Relaxed point defects in TaPd (P4/nmm)

Each is one defect in a periodic cell, named by the atoms that it adds and removes. Nearby atoms may have rearranged, and its site needn't be the most stable one. Unless it was free, the lattice is the bulk crystal's, which may come from another functional.

One interstitial C atom (CPd8Ta8), relaxed in r2SCAN with the lattice free:
17
Lattice="0 -6.6143 0 6.836 6.6144 0 -17.0899 -16.536 5.9626" pbc="T T T"
C 1.712 1.652 0.516
Ta -0.29 -4.963 0.917
Ta 0.032 -1.656 0.852
Ta 3.391 -1.656 0.852
Ta 3.713 1.652 0.917
Pd -5.124 -10.055 2.193
Pd -5.124 -6.484 2.193
Pd -1.706 -6.802 2.307
Pd -1.706 -3.124 2.307
Pd -10.416 -14.884 3.746
Pd -10.138 -11.577 3.739
Pd -6.947 -11.577 3.739
Pd -6.669 -8.27 3.746
Ta -11.96 -16.617 5.054
Ta -11.96 -13.152 5.054
Ta -8.542 -13.248 5.13
Ta -8.542 -9.906 5.13
